Relaxed crystal structures

Cs3Ca2I2Cl5 (I4/mmm), relaxed in r2SCAN:
{"group": "I4/mmm", "cell": {"a": 5.454, "c": 29.891}, "sites": [["Cs", "2a", 0, 0, 0], ["Cs", "4e", 0, 0, 0.1737], ["Ca", "4e", 0, 0, 0.4095], ["I", "4e", 0, 0, 0.3047], ["Cl", "2b", 0, 0, 0.5], ["Cl", "8g", 0, 0.5, 0.0886]]}

Cs3Ca2Br7 (I4/mmm), relaxed in r2SCAN:
{"group": "I4/mmm", "cell": {"a": 5.694, "c": 29.376}, "sites": [["Cs", "2a", 0, 0, 0], ["Cs", "4e", 0, 0, 0.1818], ["Ca", "4e", 0, 0, 0.4016], ["Br", "2b", 0, 0, 0.5], ["Br", "4e", 0, 0, 0.3046], ["Br", "8g", 0, 0.5, 0.095]]}

CaAsI (P21/m), relaxed in r2SCAN:
{"group": "P2_1/m", "cell": {"a": 4.106, "b": 3.988, "c": 11.079, "beta": 91.37}, "sites": [["Ca", "2e", 0.2285, 0.25, 0.209], ["As", "2e", 0.6968, 0.25, 0.0047], ["I", "2e", 0.2603, 0.25, 0.6556]]}

CaAsI (P21/m), relaxed in r2SCAN:
{"group": "P2_1/m", "cell": {"a": 5.797, "b": 5.777, "c": 10.943, "beta": 89.06}, "sites": [["As", "4f", 0.7872, 0.033, 0.0037], ["Ca", "2e", 0.0121, 0.25, 0.2196], ["Ca", "2e", 0.5102, 0.75, 0.2014], ["I", "2e", 0.505, 0.25, 0.3428], ["I", "2e", 0.0054, 0.75, 0.3467]]}

Cs3Ca2F7 (I4/mmm), relaxed in r2SCAN:
{"group": "I4/mmm", "cell": {"a": 4.504, "c": 23.889}, "sites": [["Cs", "2a", 0, 0, 0], ["Cs", "4e", 0, 0, 0.1871], ["Ca", "4e", 0, 0, 0.4049], ["F", "2b", 0, 0, 0.5], ["F", "4e", 0, 0, 0.3112], ["F", "8g", 0, 0.5, 0.0948]]}

SrCa(O2)2 (C2), relaxed in r2SCAN:
{"group": "C2", "cell": {"a": 7.008, "b": 3.729, "c": 7.229, "beta": 118.41}, "sites": [["Sr", "2a", 0, 0, 0], ["Ca", "2b", 0, 0.2978, 0.5], ["O", "4c", 0.2298, -0.0021, 0.8198], ["O", "4c", 0.2502, 0.7995, 0.6507]]}
